Relaxed surfaces of AlPdF5 (C2/c)

Miller indices refer to the conventional cell with roughly a = 7.2 Å, b = 7.5 Å, c = 7.1 Å, beta = 121.2°. A slab's termination, or an adsorbate's site, needn't be the most stable one. Unless it was free, the lattice is the bulk crystal's, which may come from another functional.

A (001) slab (4 Al, 20 F and 4 Pd atoms, net moment 2 μB), relaxed in r2SCAN with the first 12 atoms held:
28
Lattice="5.2507 0 0 -0.2545 5.2446 0 0 0 26.0544" pbc="T T F"
F 4.525 5.004 10.889
F 2.094 4.692 11.581
Pd 1.054 1.107 11.797
Al 3.552 3.729 11.797
F 5.011 2.765 12.014
F 2.58 2.454 12.705
F 3.883 4.599 13.35
F 0.967 0.76 13.994
F 0.519 3.562 14.686
Pd 2.238 2.35 14.902
Al 4.737 4.972 14.902
F 3.958 1.138 15.118
F 1.885 2.045 7.158
F 3.921 3.761 7.94
F 3.868 1.197 8.483
Al 2.641 2.59 8.548
Pd -0.107 5.205 8.617
F 1.431 3.968 8.819
F 1.302 1.365 9.529
F 3.184 2.847 10.253
F 3.518 3.945 15.802
F 0.626 0.138 16.44
F 1.974 2.175 17.189
Al 0.952 0.864 17.988
Pd 3.479 3.622 18.12
F 5.061 2.096 18.382
F 2.418 0.136 18.545
F 4.997 4.919 18.874

A (100) slab (8 Al, 40 F and 8 Pd atoms), relaxed in r2SCAN:
56
Lattice="7.0956 0 0 0 7.6035 0 0 0 26.459" pbc="T T F"
F 3.577 0.131 7.07
F 0.028 7.491 7.07
F 1.583 2.258 7.99
F 5.131 5.364 7.994
F 5.573 2.239 8.132
F 2.025 5.382 8.135
Pd 1.802 0.018 8.17
Pd 5.35 0 8.171
Al 1.796 3.791 8.699
Al 5.344 3.829 8.699
F 3.574 3.54 8.772
F 0.026 4.08 8.774
F 3.579 0.145 9.689
F 0.031 7.472 9.689
F 1.775 3.616 10.463
F 5.323 3.995 10.464
F 6.762 1.75 11.395
F 3.214 5.859 11.389
Al 0.007 0.01 11.48
F 1.783 0.37 11.549
F 5.331 7.238 11.547
Al 3.555 7.599 11.48
F 3.905 1.715 11.741
F 0.357 5.893 11.736
Pd 0.001 3.808 11.806
Pd 3.549 3.8 11.806
F 1.775 3.613 13.105
F 5.323 3.994 13.105
F 7.073 0.189 13.354
F 3.526 7.412 13.354
Pd 5.299 0.001 14.653
F 4.944 2.087 14.718
F 1.395 5.512 14.723
Pd 1.751 7.597 14.653
F 7.065 3.431 14.91
F 3.517 4.167 14.912
Al 1.746 3.792 14.979
Al 5.294 3.807 14.979
F 2.087 2.052 15.064
F 5.634 5.546 15.07
F 7.073 0.186 15.996
F 3.525 7.411 15.995
F 5.269 3.657 16.77
F 1.721 3.934 16.77
F 5.274 0.262 17.687
F 1.727 7.325 17.685
Al 7.052 0.011 17.76
Al 3.504 7.576 17.76
F 3.275 1.563 18.327
Pd 3.498 3.801 18.288
Pd 7.046 3.784 18.289
F 6.823 6.023 18.324
F 0.169 1.543 18.469
F 3.717 6.042 18.465
F 5.271 3.671 19.389
F 1.724 3.914 19.389

A (10-1) slab (8 Al, 40 F and 8 Pd atoms, net moment 4 μB), relaxed in r2SCAN:
56
Lattice="7.2853 0 0 0 7.6035 0 0 0 26.6279" pbc="T T F"
F 2.47 7.443 7.212
F 5.199 7.532 7.828
F 1.691 3.895 8.01
F 7.108 2.194 8.102
F 3.597 1.886 8.318
F 7.086 5.437 8.445
Al 3.541 0.04 8.527
Pd 7.227 0.03 8.537
Pd 3.63 3.851 8.625
Al 0.076 3.767 8.766
F 3.59 5.829 8.925
F 5.593 3.704 9.432
F 1.911 0.207 9.56
F 4.304 0.33 10.179
F 0.679 3.442 10.351
F 6.842 0.096 10.703
F 3.225 3.586 11.13
F 5.181 5.851 11.323
F 1.587 5.508 11.39
Pd 1.614 0.008 11.719
Al 5.242 7.58 11.661
Pd 5.258 3.789 11.789
Al 1.628 3.807 11.903
F 5.368 1.691 12.045
F 1.556 2.073 12.227
F 3.665 7.468 12.631
F 7.274 4.03 12.714
F 6.209 7.195 13.147
F 2.388 4.21 13.481
F 1.323 7.375 13.914
F 4.932 3.937 13.997
F 7.041 1.729 14.401
F 3.229 2.11 14.583
Al 6.969 7.599 14.725
Pd 3.339 0.012 14.839
Pd 6.983 3.794 14.909
Al 3.355 3.826 14.967
F 7.01 5.898 15.238
F 3.416 5.555 15.305
F 5.372 0.216 15.498
F 1.755 3.706 15.925
F 0.633 0.36 16.277
F 4.293 3.472 16.448
F 6.686 3.595 17.068
F 3.004 0.098 17.196
F 5.007 5.577 17.703
Al 1.236 0.035 17.862
Pd 4.967 7.554 18.003
Pd 1.37 3.772 18.091
Al 5.056 3.762 18.101
F 1.511 5.968 18.183
F 5 1.915 18.31
F 1.489 1.608 18.526
F 6.906 7.51 18.618
F 3.398 3.873 18.8
F 6.127 3.962 19.416

A (20-1) slab (6 Al, 30 F and 6 Pd atoms, net moment 2 μB), relaxed in r2SCAN with the first 16 atoms held:
42
Lattice="7.2834 0 0 -3.3145 6.4855 0 0 0 24.5502" pbc="T T F"
F 5.568 3.067 10.17
F 5.606 0.603 10.76
F 0.534 1.69 11.35
F 3.587 2.056 11.421
Al 7.096 0.115 11.665
Pd 1.797 3.357 11.665
F 0.008 4.658 11.909
F 3.06 5.024 11.98
F -2.012 6.112 12.57
F 6.373 0.763 13.231
F 5.31 3.648 13.16
Pd 4.4 1.765 13.475
Al -0.899 5.007 13.475
F 2.427 2.766 13.719
F 0.176 6.367 13.79
F 0.214 3.903 14.38
F 1.413 3.418 6.523
F 2.752 5.029 7.88
F -1.8 5.493 7.866
Pd -0.048 0.153 8.067
Al 1.965 3.369 8.076
F 5.597 1.292 8.304
F 1.156 1.736 8.371
F 3.457 2.758 8.781
F 3.459 0.357 9.487
F 1.146 3.968 9.532
Al 4.568 1.68 9.776
Pd -0.862 4.993 9.793
F -2.75 5.904 10.211
F 2.457 4.989 14.989
F -1.763 5.326 15.032
Pd 7.113 0.119 15.324
Al 1.652 3.465 15.325
F 5.258 1.455 15.615
F 1.084 1.825 15.642
F 3.204 2.978 16.265
F 0.897 4.102 16.823
Al 4.372 1.978 16.986
Pd -0.955 5.102 17.154
F -2.818 6.027 17.268
F 3.657 0.646 17.683
F 5.365 2.989 17.863
